Relaxed structures from a DFT study of N on O's site in amorphous In-Ga oxide (In:Ga = 3:1)

They can include metastable forms and reference structures, such as a clean host or a free molecule. Learned potentials proposed many of the starting structures, and made any amorphous part.

A periodic cell (Ga18In54NO107, charge -1), relaxed in HSE06:
180
Lattice="13.2832 0 0 0 13.2832 0 0 0 13.2832" pbc="T T T"
O 6.913 4.734 0.006
O 7.996 12.462 0.014
O 13.166 0.395 0.076
In 10.871 2.065 0.145
In 0.71 2.63 0.112
O 5.126 2.263 0.213
O 3.977 4.755 0.317
O 13.015 5.201 0.277
O 12.93 11.083 0.317
O 10.327 11.47 0.314
O 5.679 7.521 0.382
In 12.267 7.242 0.85
O 5.224 12.659 0.95
Ga 9.348 12.776 1.231
Ga 11.408 10.174 1.341
In 3.819 1.032 1.377
In 9.568 5.425 1.361
O 2.166 12.936 1.424
O 3.038 8.806 1.474
Ga 8.389 8.869 1.516
O 12.209 2.88 1.59
In 6.666 3.405 1.589
O 10.508 0.795 1.739
O 7.501 1.512 1.659
O 6.833 9.79 1.759
In 2.895 10.98 1.864
O 1.648 3.16 2.003
O 8.629 7.154 2.094
In 5.126 8.495 2.128
In 0.148 12.565 2.068
O 11.32 6.011 2.441
O 12.246 8.722 2.373
In 3.227 4.668 2.485
In 13.07 4.654 2.46
O 1.423 5.902 2.456
O 9.771 9.652 2.45
In 6.4 11.67 2.472
O 8.179 4.525 2.658
O 5.056 3.606 2.778
O 11.767 11.461 2.794
O 4.023 6.636 2.944
O 4.594 10.589 2.92
O 1.211 10.941 2.923
O 8.555 12.338 2.894
In 2.144 7.725 3.059
O 3.382 1.1 3.367
In 11.595 1.893 3.379
O 13.261 0.666 3.694
In 7.926 1.02 3.707
In 10.708 7.886 3.671
In 7.571 6.209 3.76
O 6.245 7.905 3.87
O 6.11 13.152 3.89
In 1.652 2.292 4.022
In 10.055 11.245 3.998
In 13.144 10.014 4.074
O 9.747 2.063 4.231
O 12.84 3.472 4.275
O 0.698 8.129 4.421
O 3.586 8.654 4.513
Ga 4.444 0.225 4.551
N 2.99 3.913 4.649
Ga 4.631 7.049 4.692
O 8.832 7.758 4.81
Ga 4.447 10.265 4.833
O 7.073 2.541 4.904
In 5.114 3.505 4.867
O 5.747 5.58 4.94
O 11.287 9.61 4.911
O 6.307 10.417 4.96
Ga 7.382 8.881 5.226
O 11.413 6.772 5.319
O 3.749 11.967 5.272
In 8.961 3.457 5.504
O 8.763 10.406 5.511
O 8.293 5.358 5.558
O 0.419 11.253 5.731
O 10.966 12.353 5.706
O 8.221 0.228 5.936
O 1.515 1.359 5.945
O 4.595 1.547 5.864
In 13.076 13.273 5.87
In 13.271 7.194 6.105
O 11.805 1.681 6.321
O 3.58 6.713 6.325
In 7.294 11.699 6.306
In 12.398 3.708 6.418
In 2.599 4.846 6.468
O 0.594 5.256 6.553
In 9.736 6.648 6.559
O 6.545 7.964 6.664
In 10.513 10.272 6.733
O 4.296 9.796 6.763
In 10.07 0.641 6.905
In 6.68 1.601 6.883
Ga 3.046 1.711 6.906
O 10.469 4.489 6.858
In 6.55 5.807 6.904
O 5.951 3.744 7.019
Ga 3.123 8.362 7.063
O 1.318 8.661 7.059
Ga 0.682 10.405 7.317
O 5.864 12.815 7.297
O 8.77 2.396 7.404
In 3.926 11.843 7.369
O 10.187 8.408 7.682
O 3.048 3.289 7.859
O 13.139 12.824 8.028
O 12.599 6.969 8.149
O 7.424 10.503 8.064
O 3.244 0.399 8.161
O 8.331 6.005 8.176
O 12.301 10.088 8.162
O 9.922 11.716 8.185
In 5.831 9.18 8.326
O 2.073 11.122 8.273
O 12.881 3.812 8.549
In 9.199 4.104 8.614
O 5.457 5.797 8.77
Ga 11.654 8.386 8.791
O 6.135 1.691 8.895
O 3.761 8.354 8.866
Ga 0.155 5.56 8.97
In 5.501 3.619 9.112
O 10.782 0.879 9.221
O 2.043 5.461 9.213
O 4.791 11.133 9.235
In 11.665 12.059 9.227
In 1.52 13.193 9.171
Ga 8.534 11.132 9.345
In 5.829 13.042 9.511
In 2.141 3.405 9.837
O 6.848 8.192 9.847
In 12.145 2.396 9.903
O 7.398 4.267 9.894
Ga 7.195 6.318 9.865
O 7.909 12.798 9.858
O 0.89 1.741 9.959
In 3.855 6.552 9.966
In 2.99 10.258 10.006
O 10.291 3.641 10.328
In 9.181 0.918 10.63
O 11.488 8.448 10.564
O 4.097 3.484 10.667
O 12.939 5.657 10.756
O 9.335 10.493 10.83
O 2.34 12.292 10.79
O 1.416 9.409 10.987
O 8.614 6.323 11.132
O 12.358 11.6 11.056
O 5.639 6.365 11.271
O 5.358 13.239 11.504
O 4.276 9.418 11.564
In 8.251 4.144 11.778
O 2.945 6.838 11.789
In 9.848 7.966 11.759
In 6.201 8.501 11.828
In 12.845 9.569 11.84
O 7.979 2.009 11.858
O 6.637 10.542 11.9
O 12.317 2.827 12.006
O 1.836 3.866 11.99
In 11.476 4.801 11.957
O 10.591 0.472 12.103
In 1.193 5.889 12.197
Ga 8.405 10.854 12.375
In 4.86 11.444 12.365
Ga 3.696 3.217 12.497
In 1.75 12.835 12.632
In 2.574 8.74 12.665
Ga 11.795 12.382 12.653
O 8.451 8.994 12.948
In 6.619 0.8 12.998
O 2.61 1.615 12.954
Ga 5.381 5.802 13.015
O 10.595 6.404 12.997
O 0.632 7.86 13.021
O 2.931 11.016 13.081
O 9.825 3.87 13.207
O 11.299 8.947 13.154
